Relaxed structures from a DFT study of MeSH adsorbed on Ru(0001), with a quarter layer of O in hcp hollows (2×2)

They can include metastable forms and reference structures, such as a clean host or a free molecule. Learned potentials proposed many of the starting structures, and made any amorphous part.

A slab (CH4O4Ru64S), relaxed in r2SCAN+rVV10 with the first 32 atoms held:
74
Lattice="10.788 0 0 -5.394 9.3427 0 0 0 28" pbc="T T F"
Ru 0 1.557 5
Ru 2.697 1.557 5
Ru 5.394 1.557 5
Ru 8.091 1.557 5
Ru -1.349 3.893 5
Ru 1.349 3.893 5
Ru 4.045 3.893 5
Ru 6.743 3.893 5
Ru -2.697 6.229 5
Ru 0 6.229 5
Ru 2.697 6.229 5
Ru 5.394 6.229 5
Ru -4.045 8.564 5
Ru -1.349 8.564 5
Ru 1.349 8.564 5
Ru 4.045 8.564 5
Ru 1.349 0.779 7.126
Ru 4.045 0.779 7.126
Ru 6.743 0.779 7.126
Ru 9.44 0.779 7.126
Ru 0 3.114 7.126
Ru 2.697 3.114 7.126
Ru 5.394 3.114 7.126
Ru 8.091 3.114 7.126
Ru -1.349 5.45 7.126
Ru 1.349 5.45 7.126
Ru 4.045 5.45 7.126
Ru 6.743 5.45 7.126
Ru -2.697 7.786 7.126
Ru 0 7.786 7.126
Ru 2.697 7.786 7.126
Ru 5.394 7.786 7.126
Ru 0.007 1.552 9.213
Ru 5.402 1.553 9.215
Ru -2.69 6.225 9.212
Ru 2.706 6.226 9.214
Ru 2.702 1.528 9.274
Ru 8.098 1.527 9.273
Ru -1.321 3.905 9.267
Ru 1.325 3.907 9.266
Ru 4.073 3.904 9.274
Ru 6.719 3.906 9.267
Ru 0.004 6.2 9.268
Ru 5.398 6.202 9.27
Ru -4.021 8.575 9.273
Ru -1.372 8.579 9.271
Ru 1.377 8.574 9.275
Ru 4.022 8.578 9.27
Ru 2.696 3.115 11.265
Ru 8.092 3.115 11.264
Ru 6.678 5.392 11.348
Ru 0 7.785 11.266
Ru 5.404 7.788 11.336
Ru 1.438 0.742 11.357
Ru 3.971 0.735 11.364
Ru 6.827 0.731 11.363
Ru 9.362 0.745 11.357
Ru -0.001 3.209 11.355
Ru 5.396 3.2 11.362
Ru -1.265 5.402 11.361
Ru 1.268 5.405 11.356
Ru 4.124 5.388 11.36
Ru -2.685 7.874 11.355
Ru 2.687 7.873 11.36
O 0.006 1.574 12.489
O 5.4 1.553 12.497
O -2.688 6.221 12.506
O 2.69 6.218 12.483
S 5.345 7.486 13.706
H 6.556 6.937 13.955
H 1.092 0.174 14.401
H 10.116 0.258 14.59
C 5.6 8.974 14.721
H 5.683 8.649 15.757

A slab (CH4O4Ru64S), relaxed in r2SCAN+rVV10 with the first 32 atoms held:
74
Lattice="10.788 0 0 -5.394 9.3427 0 0 0 28" pbc="T T F"
Ru 0 1.557 5
Ru 2.697 1.557 5
Ru 5.394 1.557 5
Ru 8.091 1.557 5
Ru -1.349 3.893 5
Ru 1.349 3.893 5
Ru 4.045 3.893 5
Ru 6.743 3.893 5
Ru -2.697 6.229 5
Ru 0 6.229 5
Ru 2.697 6.229 5
Ru 5.394 6.229 5
Ru -4.045 8.564 5
Ru -1.349 8.564 5
Ru 1.349 8.564 5
Ru 4.045 8.564 5
Ru 1.349 0.779 7.126
Ru 4.045 0.779 7.126
Ru 6.743 0.779 7.126
Ru 9.44 0.779 7.126
Ru 0 3.114 7.126
Ru 2.697 3.114 7.126
Ru 5.394 3.114 7.126
Ru 8.091 3.114 7.126
Ru -1.349 5.45 7.126
Ru 1.349 5.45 7.126
Ru 4.045 5.45 7.126
Ru 6.743 5.45 7.126
Ru -2.697 7.786 7.126
Ru 0 7.786 7.126
Ru 2.697 7.786 7.126
Ru 5.394 7.786 7.126
Ru 0.008 1.553 9.213
Ru 5.401 1.553 9.213
Ru -2.691 6.224 9.215
Ru 2.704 6.223 9.214
Ru 2.703 1.53 9.273
Ru 8.097 1.528 9.267
Ru -1.322 3.904 9.27
Ru 1.327 3.906 9.266
Ru 4.072 3.903 9.273
Ru 6.717 3.906 9.27
Ru 0.006 6.199 9.274
Ru 5.398 6.199 9.275
Ru -4.018 8.574 9.274
Ru -1.373 8.578 9.27
Ru 1.377 8.574 9.268
Ru 4.022 8.578 9.266
Ru 2.695 3.103 11.336
Ru 8.091 3.113 11.264
Ru -0.015 3.198 11.347
Ru 0.001 7.786 11.265
Ru 5.393 7.787 11.266
Ru 1.428 0.72 11.358
Ru 3.978 0.724 11.354
Ru 6.833 0.728 11.356
Ru 9.365 0.735 11.36
Ru 5.406 3.2 11.357
Ru -1.265 5.4 11.361
Ru 1.267 5.418 11.359
Ru 4.137 5.411 11.362
Ru 6.669 5.406 11.363
Ru -2.697 7.872 11.364
Ru 2.698 7.878 11.357
O 5.418 1.546 12.489
O 0.001 1.552 12.507
O -2.688 6.225 12.497
O 2.706 6.239 12.484
S 2.482 3.296 13.709
H 1.344 2.606 13.948
H 3.508 1.193 14.358
H 4.573 2.595 14.599
C 3.558 2.223 14.708
H 3.231 2.307 15.743

A slab (CH4O4Ru64S), relaxed in r2SCAN+rVV10 with the first 32 atoms held:
74
Lattice="10.788 0 0 -5.394 9.3427 0 0 0 28" pbc="T T F"
Ru 0 1.557 5
Ru 2.697 1.557 5
Ru 5.394 1.557 5
Ru 8.091 1.557 5
Ru -1.349 3.893 5
Ru 1.349 3.893 5
Ru 4.045 3.893 5
Ru 6.743 3.893 5
Ru -2.697 6.229 5
Ru 0 6.229 5
Ru 2.697 6.229 5
Ru 5.394 6.229 5
Ru -4.045 8.564 5
Ru -1.349 8.564 5
Ru 1.349 8.564 5
Ru 4.045 8.564 5
Ru 1.349 0.779 7.126
Ru 4.045 0.779 7.126
Ru 6.743 0.779 7.126
Ru 9.44 0.779 7.126
Ru 0 3.114 7.126
Ru 2.697 3.114 7.126
Ru 5.394 3.114 7.126
Ru 8.091 3.114 7.126
Ru -1.349 5.45 7.126
Ru 1.349 5.45 7.126
Ru 4.045 5.45 7.126
Ru 6.743 5.45 7.126
Ru -2.697 7.786 7.126
Ru 0 7.786 7.126
Ru 2.697 7.786 7.126
Ru 5.394 7.786 7.126
Ru 0.007 1.553 9.213
Ru 5.401 1.554 9.215
Ru -2.69 6.225 9.213
Ru 2.706 6.226 9.214
Ru 2.703 1.529 9.274
Ru 8.096 1.529 9.27
Ru -1.32 3.903 9.267
Ru 1.325 3.906 9.266
Ru 4.073 3.904 9.275
Ru 6.718 3.908 9.27
Ru 0.005 6.199 9.268
Ru 5.399 6.2 9.273
Ru -4.019 8.573 9.273
Ru -1.372 8.579 9.27
Ru 1.377 8.574 9.274
Ru 4.024 8.577 9.267
Ru 9.36 0.75 11.348
Ru 2.696 3.115 11.266
Ru 8.092 3.115 11.263
Ru 0 7.785 11.265
Ru 5.402 7.793 11.336
Ru 1.44 0.74 11.358
Ru 3.97 0.736 11.364
Ru 6.827 0.732 11.362
Ru 0.001 3.201 11.36
Ru 5.395 3.2 11.363
Ru -1.259 5.397 11.356
Ru 1.27 5.403 11.356
Ru 4.126 5.391 11.362
Ru 6.675 5.397 11.357
Ru -2.684 7.871 11.354
Ru 2.684 7.873 11.358
O 0.005 1.559 12.507
O 5.401 1.551 12.497
O -2.675 6.214 12.489
O 2.692 6.215 12.484
S 5.117 7.887 13.706
H 5.224 9.212 13.952
H -3.339 7.9 14.389
H 6.666 6.319 14.595
C -4.243 7.392 14.718
H 6.307 7.631 15.753

A slab (CH4O4Ru64S), relaxed in rev-vdW-DF2 with the first 32 atoms held:
74
Lattice="10.8452 0 0 -5.4226 9.3922 0 0 0 28.1484" pbc="T T F"
Ru 0 1.565 5.027
Ru 2.711 1.565 5.027
Ru 5.423 1.565 5.027
Ru 8.134 1.565 5.027
Ru -1.356 3.914 5.027
Ru 1.356 3.914 5.027
Ru 4.066 3.914 5.027
Ru 6.779 3.914 5.027
Ru -2.711 6.262 5.027
Ru 0 6.262 5.027
Ru 2.711 6.262 5.027
Ru 5.423 6.262 5.027
Ru -4.066 8.609 5.027
Ru -1.356 8.609 5.027
Ru 1.356 8.609 5.027
Ru 4.066 8.609 5.027
Ru 1.356 0.783 7.164
Ru 4.066 0.783 7.164
Ru 6.779 0.783 7.164
Ru 9.49 0.783 7.164
Ru 0 3.131 7.164
Ru 2.711 3.131 7.164
Ru 5.423 3.131 7.164
Ru 8.134 3.131 7.164
Ru -1.356 5.479 7.164
Ru 1.356 5.479 7.164
Ru 4.066 5.479 7.164
Ru 6.779 5.479 7.164
Ru -2.711 7.827 7.164
Ru 0 7.827 7.164
Ru 2.711 7.827 7.164
Ru 5.423 7.827 7.164
Ru 2.717 1.54 9.32
Ru 8.139 1.538 9.314
Ru 0.007 1.562 9.264
Ru 5.429 1.562 9.263
Ru -1.331 3.924 9.316
Ru 1.336 3.926 9.314
Ru 4.092 3.923 9.32
Ru 6.754 3.925 9.317
Ru 0.005 6.234 9.32
Ru 5.426 6.234 9.322
Ru -2.705 6.258 9.266
Ru 2.718 6.256 9.264
Ru -4.042 8.619 9.32
Ru -1.378 8.623 9.317
Ru 1.382 8.619 9.315
Ru 4.046 8.623 9.313
Ru 8.134 3.13 11.325
Ru 0.001 7.828 11.327
Ru 5.422 7.828 11.328
Ru 1.433 0.724 11.416
Ru 4.002 0.73 11.412
Ru 6.868 0.732 11.416
Ru 9.418 0.742 11.42
Ru 2.709 3.12 11.398
Ru -0.017 3.212 11.405
Ru 5.434 3.214 11.416
Ru -1.274 5.43 11.421
Ru 1.275 5.449 11.418
Ru 4.157 5.441 11.421
Ru 6.706 5.437 11.422
Ru -2.712 7.911 11.423
Ru 2.712 7.916 11.417
O 0.004 1.562 12.575
O 5.446 1.555 12.554
O -2.703 6.258 12.563
O 2.72 6.271 12.552
S 2.483 3.321 13.783
H 1.343 2.607 14.01
H 3.514 1.202 14.445
H 4.588 2.616 14.682
C 3.565 2.241 14.792
H 3.233 2.332 15.834

A slab (CH4O4Ru64S), relaxed in vdW-DF2 with the first 32 atoms held:
74
Lattice="11.1785 0 0 -5.5893 9.6809 0 0 0 29.0136" pbc="T T F"
Ru 0 1.613 5.181
Ru 2.795 1.613 5.181
Ru 5.589 1.613 5.181
Ru 8.384 1.613 5.181
Ru -1.398 4.034 5.181
Ru 1.398 4.034 5.181
Ru 4.191 4.034 5.181
Ru 6.987 4.034 5.181
Ru -2.795 6.455 5.181
Ru 0 6.455 5.181
Ru 2.795 6.455 5.181
Ru 5.589 6.455 5.181
Ru -4.191 8.874 5.181
Ru -1.398 8.874 5.181
Ru 1.398 8.874 5.181
Ru 4.191 8.874 5.181
Ru 1.398 0.807 7.384
Ru 4.191 0.807 7.384
Ru 6.987 0.807 7.384
Ru 9.782 0.807 7.384
Ru 0 3.227 7.384
Ru 2.795 3.227 7.384
Ru 5.589 3.227 7.384
Ru 8.384 3.227 7.384
Ru -1.398 5.647 7.384
Ru 1.398 5.647 7.384
Ru 4.191 5.647 7.384
Ru 6.987 5.647 7.384
Ru -2.795 8.068 7.384
Ru 0 8.068 7.384
Ru 2.795 8.068 7.384
Ru 5.589 8.068 7.384
Ru 0.006 1.61 9.54
Ru 5.595 1.611 9.54
Ru 2.801 6.449 9.541
Ru -2.789 6.45 9.541
Ru 2.8 1.588 9.615
Ru 8.39 1.58 9.605
Ru -1.368 4.047 9.605
Ru 1.376 4.047 9.608
Ru 4.217 4.044 9.616
Ru 6.957 4.049 9.604
Ru 0.005 6.421 9.608
Ru 5.592 6.421 9.61
Ru -4.162 8.887 9.609
Ru -1.425 8.891 9.604
Ru 1.429 8.887 9.605
Ru 4.165 8.891 9.601
Ru 8.383 3.226 11.665
Ru 0.001 8.069 11.666
Ru 5.588 8.069 11.668
Ru 1.489 0.737 11.769
Ru 4.114 0.743 11.764
Ru 7.09 0.749 11.774
Ru 9.695 0.757 11.777
Ru 2.793 3.217 11.755
Ru -0.019 3.326 11.759
Ru 5.604 3.328 11.769
Ru -1.303 5.591 11.776
Ru 1.301 5.612 11.769
Ru 4.298 5.603 11.774
Ru 6.902 5.599 11.776
Ru -2.796 8.166 11.777
Ru 2.796 8.173 11.773
O 0.008 1.612 12.914
O 5.609 1.605 12.898
O -2.786 6.451 12.908
O 2.803 6.46 12.893
S 2.582 3.408 14.281
H 1.471 2.663 14.498
H 3.685 1.298 14.914
H 4.732 2.72 15.126
C 3.73 2.325 15.267
H 3.43 2.4 16.31

A slab (CH4O4Ru64S), relaxed in RPBE with the first 32 atoms held:
74
Lattice="10.939 0 0 -5.4695 9.4735 0 0 0 28.392" pbc="T T F"
Ru 0 1.579 5.07
Ru 2.735 1.579 5.07
Ru 5.47 1.579 5.07
Ru 8.204 1.579 5.07
Ru -1.368 3.947 5.07
Ru 1.368 3.947 5.07
Ru 4.102 3.947 5.07
Ru 6.837 3.947 5.07
Ru -2.735 6.316 5.07
Ru 0 6.316 5.07
Ru 2.735 6.316 5.07
Ru 5.469 6.316 5.07
Ru -4.102 8.684 5.07
Ru -1.368 8.684 5.07
Ru 1.368 8.684 5.07
Ru 4.102 8.684 5.07
Ru 1.368 0.79 7.226
Ru 4.102 0.79 7.226
Ru 6.837 0.79 7.226
Ru 9.572 0.79 7.226
Ru 0 3.158 7.226
Ru 2.735 3.158 7.226
Ru 5.469 3.158 7.226
Ru 8.204 3.158 7.226
Ru -1.368 5.526 7.226
Ru 1.368 5.526 7.226
Ru 4.102 5.526 7.226
Ru 6.837 5.526 7.226
Ru -2.735 7.895 7.226
Ru 0 7.895 7.226
Ru 2.735 7.895 7.226
Ru 5.47 7.895 7.226
Ru 0.007 1.576 9.339
Ru 5.475 1.576 9.338
Ru -2.729 6.312 9.34
Ru 2.741 6.31 9.339
Ru 8.209 1.549 9.396
Ru 2.74 1.555 9.409
Ru -1.339 3.958 9.399
Ru 1.348 3.959 9.403
Ru 4.126 3.957 9.409
Ru 6.81 3.961 9.399
Ru 0.006 6.285 9.402
Ru 5.473 6.286 9.403
Ru -4.074 8.695 9.402
Ru -1.393 8.699 9.399
Ru 1.396 8.695 9.396
Ru 4.078 8.698 9.394
Ru 8.204 3.157 11.416
Ru 0 7.895 11.417
Ru 5.469 7.896 11.418
Ru 1.444 0.729 11.514
Ru 4.035 0.735 11.511
Ru 6.926 0.739 11.511
Ru 9.495 0.746 11.514
Ru 2.733 3.147 11.514
Ru -0.017 3.241 11.506
Ru 5.482 3.243 11.513
Ru -1.286 5.478 11.517
Ru 1.284 5.496 11.515
Ru 4.194 5.49 11.518
Ru 6.764 5.484 11.518
Ru -2.736 7.98 11.519
Ru 2.735 7.988 11.511
O -0.006 1.569 12.678
O 5.494 1.566 12.662
O -2.727 6.312 12.673
O 2.744 6.334 12.657
S 2.494 3.371 13.947
H 1.408 2.596 14.198
H 3.688 1.379 14.764
C 3.634 2.433 15.05
H 4.622 2.895 14.958
H 3.258 2.549 16.074
